Relaxed structures: Sb(0001) on LaOBr(001) (matlockite structure)

The metal film is strained to fit the substrate, and the learned potential PET-MAD placed it. DFT then relaxed the substrate's upper half and the film's two nearest planes, with the rest of the film rigid.

The strained film alone (54 Sb atoms), relaxed in r2SCAN+rVV10:
54
Lattice="-8.2869 8.2869 0 -4.1434 -12.4303 0 0 0 37.3448" pbc="T T F"
Sb -4.249 -7.599 22.406
Sb -7.014 -4.813 22.378
Sb -2.85 -3.461 22.372
Sb -9.796 -2.044 22.405
Sb -5.662 -0.652 22.36
Sb -1.502 0.696 22.358
Sb -4.266 3.493 22.41
Sb -6.995 6.226 22.42
Sb -8.406 2.097 22.462
Sb -6.062 -9.401 23.937
Sb -4.673 -5.236 23.93
Sb -11.601 -3.851 23.942
Sb -7.436 -2.468 23.928
Sb -3.311 -1.102 23.893
Sb -8.799 -6.598 23.978
Sb -10.213 0.28 23.993
Sb -6.043 1.666 23.972
Sb -8.824 4.454 23.987
Sb -3.468 -9.546 26.506
Sb -6.231 -6.784 26.506
Sb -2.087 -5.402 26.506
Sb -8.993 -4.021 26.506
Sb -4.849 -2.64 26.506
Sb -0.706 -1.259 26.506
Sb -7.612 0.122 26.506
Sb -3.468 1.503 26.506
Sb -6.231 4.265 26.506
Sb -3.929 -7.244 28.016
Sb -6.691 -4.482 28.016
Sb -2.547 -3.101 28.016
Sb -9.453 -1.719 28.016
Sb -5.31 -0.338 28.016
Sb -1.166 1.043 28.016
Sb -8.072 2.424 28.016
Sb -3.929 3.805 28.016
Sb -6.691 6.567 28.016
Sb -5.77 -9.086 30.287
Sb -8.533 -6.323 30.287
Sb -4.389 -4.942 30.287
Sb -11.295 -3.561 30.287
Sb -7.151 -2.18 30.287
Sb -3.008 -0.799 30.287
Sb -9.914 0.582 30.287
Sb -5.77 1.963 30.287
Sb -8.533 4.726 30.287
Sb -3.468 -9.546 31.797
Sb -6.231 -6.784 31.797
Sb -2.087 -5.402 31.797
Sb -8.993 -4.021 31.797
Sb -4.849 -2.64 31.797
Sb -0.706 -1.259 31.797
Sb -7.612 0.122 31.797
Sb -3.468 1.503 31.797
Sb -6.231 4.265 31.797

The substrate's slab alone (32 Br, 32 La and 32 O atoms), relaxed in r2SCAN+rVV10:
96
Lattice="-8.2869 8.2869 0 -4.1434 -12.4303 0 0 0 37.3448" pbc="T T F"
Br -6.217 -8.289 5.5
Br -10.36 -4.145 5.5
Br -6.217 -4.145 5.5
Br -2.073 -4.145 5.5
Br -10.36 -0.002 5.5
Br -6.217 -0.002 5.5
Br -2.073 -0.002 5.5
Br -6.217 4.141 5.5
La -4.145 -10.36 7.087
La -8.289 -6.217 7.087
La -4.145 -6.217 7.087
La -8.289 -2.073 7.087
La -4.145 -2.073 7.087
La -8.289 2.07 7.087
La -4.145 2.07 7.087
La -8.289 6.213 7.087
O -4.146 -8.289 8.278
O -6.217 -6.217 8.278
O -2.074 -6.217 8.278
O -8.289 -4.145 8.278
O -4.146 -4.145 8.278
O -10.361 -2.073 8.278
O -6.217 -2.073 8.278
O -2.074 -2.073 8.278
O -8.289 -0.002 8.278
O -4.146 -0.002 8.278
O -0.002 -0.002 8.278
O -6.217 2.07 8.278
O -2.074 2.07 8.278
O -8.289 4.142 8.278
O -4.146 4.142 8.278
O -6.217 6.214 8.278
La -6.217 -8.289 9.472
La -10.36 -4.145 9.472
La -6.217 -4.145 9.472
La -2.074 -4.145 9.472
La -10.36 -0.002 9.472
La -6.217 -0.002 9.472
La -2.074 -0.002 9.472
La -6.217 4.142 9.472
Br -4.143 -10.359 10.97
Br -8.287 -6.215 10.97
Br -4.143 -6.215 10.97
Br -8.287 -2.072 10.97
Br -4.143 -2.072 10.97
Br -8.287 2.072 10.97
Br -4.143 2.072 10.97
Br -8.287 6.215 10.97
Br -6.215 -8.287 13.006
Br -10.359 -4.143 13.006
Br -6.215 -4.143 13.006
Br -2.072 -4.143 13.006
Br -10.359 0 13.006
Br -6.215 0 13.006
Br -2.072 0 13.006
Br -6.215 4.143 13.006
La -4.145 -10.36 14.503
La -8.289 -6.217 14.503
La -4.145 -6.217 14.503
La -8.289 -2.073 14.503
La -4.145 -2.073 14.503
La -8.289 2.07 14.503
La -4.145 2.07 14.503
La -8.289 6.213 14.503
O -4.146 -8.289 15.696
O -6.218 -6.217 15.696
O -2.074 -6.217 15.696
O -8.289 -4.145 15.696
O -4.146 -4.145 15.696
O -10.361 -2.073 15.696
O -6.218 -2.074 15.696
O -2.074 -2.073 15.696
O -8.289 -0.002 15.696
O -4.146 -0.002 15.696
O -0.003 -0.002 15.696
O -6.218 2.07 15.696
O -2.074 2.07 15.696
O -8.289 4.141 15.696
O -4.146 4.141 15.696
O -6.218 6.213 15.696
La -6.218 -8.289 16.887
La -10.361 -4.146 16.887
La -6.218 -4.146 16.887
La -2.074 -4.146 16.887
La -10.361 -0.002 16.887
La -6.218 -0.002 16.887
La -2.074 -0.002 16.887
La -6.218 4.141 16.887
Br -4.146 -10.361 18.474
Br -8.289 -6.217 18.474
Br -4.146 -6.217 18.474
Br -8.289 -2.074 18.474
Br -4.146 -2.074 18.474
Br -8.289 2.07 18.474
Br -4.146 2.07 18.474
Br -8.289 6.213 18.474

The strained film alone (54 Sb atoms), relaxed in r2SCAN+rVV10:
54
Lattice="-8.2869 8.2869 0 -4.1434 -12.4303 0 0 0 37.3448" pbc="T T F"
Sb -4.287 -7.618 20.479
Sb -7.05 -4.856 20.479
Sb -2.906 -3.474 20.479
Sb -9.812 -2.093 20.479
Sb -5.669 -0.712 20.479
Sb -1.525 0.669 20.479
Sb -8.431 2.05 20.479
Sb -4.287 3.431 20.479
Sb -7.05 6.194 20.479
Sb -6.089 -9.417 22.028
Sb -8.852 -6.655 22.028
Sb -4.708 -5.274 22.028
Sb -11.614 -3.893 22.028
Sb -7.471 -2.512 22.028
Sb -3.327 -1.13 22.028
Sb -10.233 0.251 22.028
Sb -6.089 1.632 22.028
Sb -8.852 4.394 22.028
Sb -3.512 -9.597 24.529
Sb -6.274 -6.835 24.529
Sb -2.131 -5.454 24.529
Sb -9.037 -4.072 24.529
Sb -4.893 -2.691 24.529
Sb -0.75 -1.31 24.529
Sb -7.655 0.071 24.529
Sb -3.512 1.452 24.529
Sb -6.274 4.214 24.529
Sb -3.972 -7.295 26.039
Sb -6.735 -4.533 26.039
Sb -2.591 -3.152 26.039
Sb -9.497 -1.771 26.039
Sb -5.354 -0.389 26.039
Sb -1.21 0.992 26.039
Sb -8.116 2.373 26.039
Sb -3.972 3.754 26.039
Sb -6.735 6.516 26.039
Sb -5.814 -9.137 28.31
Sb -8.576 -6.374 28.31
Sb -4.433 -4.993 28.31
Sb -11.338 -3.612 28.31
Sb -7.195 -2.231 28.31
Sb -3.052 -0.85 28.31
Sb -9.957 0.531 28.31
Sb -5.814 1.912 28.31
Sb -8.576 4.675 28.31
Sb -3.512 -9.597 29.82
Sb -6.274 -6.835 29.82
Sb -2.131 -5.454 29.82
Sb -9.037 -4.072 29.82
Sb -4.893 -2.691 29.82
Sb -0.75 -1.31 29.82
Sb -7.655 0.071 29.82
Sb -3.512 1.452 29.82
Sb -6.274 4.214 29.82
